Relaxed structures from a DFT study of gaseous YF3; name: yttrium trifluoride

They can include metastable forms and fragments. An ion may have rearranged or come apart. Learned potentials proposed many of the starting structures.

The neutral form of YF3 (3 F and 1 Y atoms, singlet), relaxed in ωB97X-D3(BJ):
4
pbc="F F F"
Y 0 0 0
F 0.966 -1.175 -1.309
F 0.022 1.993 -0.234
F -0.988 -0.818 1.543

The cation of YF3 (3 F and 1 Y atoms, charge +1, doublet), relaxed in ωB97X-D3(BJ):
4
pbc="F F F"
Y -0.518 -0.617 -0.002
F 0.966 -1.814 -0.142
F -0.278 1.265 -0.908
F -0.17 1.166 1.051

The anion of YF3 (3 F and 1 Y atoms, charge -1, doublet), relaxed in ωB97X-D3(BJ):
4
pbc="F F F"
Y 0.431 0.023 0.275
F 0.745 -1.126 -1.39
F -0.119 1.909 -0.297
F -1.057 -0.806 1.411
